Relaxed structures: Cs2CoF5

In Cs2CoF5, every Co atom was replaced by Fe, Ni or Ir. Each began in the structure of Cs2CoF5, and the atoms and the lattice relaxed within its symmetry.

Cs2CoF5 (P4/mmm), spin-polarized, relaxed in PBEsol:
{"group": "P4/mmm", "cell": {"a": 6.461, "c": 4.011}, "sites": [["Co", "1a", 0, 0, 0], ["Cs", "2e", 0, 0.5, 0.5], ["F", "1b", 0, 0, 0.5], ["F", "4j", 0.2073, 0.2073, 0]]}

Cs2CoF5 (P4/mmm), spin-polarized, relaxed in r2SCAN+rVV10:
{"group": "P4/mmm", "cell": {"a": 6.432, "c": 4.012}, "sites": [["Co", "1a", 0, 0, 0], ["Cs", "2e", 0, 0.5, 0.5], ["F", "1b", 0, 0, 0.5], ["F", "4j", 0.2074, 0.2074, 0]]}

Cs2FeF5 (P4/mmm), spin-polarized, relaxed in PBEsol:
{"group": "P4/mmm", "cell": {"a": 6.518, "c": 4.02}, "sites": [["Cs", "2e", 0, 0.5, 0.5], ["F", "1b", 0, 0, 0.5], ["F", "4j", 0.208, 0.208, 0], ["Fe", "1a", 0, 0, 0]]}

Cs2FeF5 (P4/mmm), spin-polarized, relaxed in r2SCAN+rVV10:
{"group": "P4/mmm", "cell": {"a": 6.495, "c": 4.014}, "sites": [["Cs", "2e", 0, 0.5, 0.5], ["F", "1b", 0, 0, 0.5], ["F", "4j", 0.2082, 0.2082, 0], ["Fe", "1a", 0, 0, 0]]}

Cs2NiF5 (P4/mmm), spin-polarized, relaxed in PBEsol:
{"group": "P4/mmm", "cell": {"a": 6.331, "c": 4.067}, "sites": [["Cs", "2e", 0, 0.5, 0.5], ["F", "1b", 0, 0, 0.5], ["F", "4j", 0.2027, 0.2027, 0], ["Ni", "1a", 0, 0, 0]]}

Cs2NiF5 (P4/mmm), spin-polarized, relaxed in r2SCAN+rVV10:
{"group": "P4/mmm", "cell": {"a": 6.297, "c": 4.079}, "sites": [["Cs", "2e", 0, 0.5, 0.5], ["F", "1b", 0, 0, 0.5], ["F", "4j", 0.2034, 0.2034, 0], ["Ni", "1a", 0, 0, 0]]}

Cs2IrF5 (P4/mmm), unstable to distortion according to a learned potential, relaxed in PBEsol:
{"group": "P4/mmm", "cell": {"a": 6.522, "c": 4.058}, "sites": [["Cs", "2e", 0, 0.5, 0.5], ["F", "1b", 0, 0, 0.5], ["F", "4j", 0.2174, 0.2174, 0], ["Ir", "1a", 0, 0, 0]]}

Cs2IrF5 (P4/mmm), unstable to distortion according to a learned potential, relaxed in r2SCAN+rVV10:
{"group": "P4/mmm", "cell": {"a": 6.471, "c": 4.064}, "sites": [["Cs", "2e", 0, 0.5, 0.5], ["F", "1b", 0, 0, 0.5], ["F", "4j", 0.2194, 0.2194, 0], ["Ir", "1a", 0, 0, 0]]}
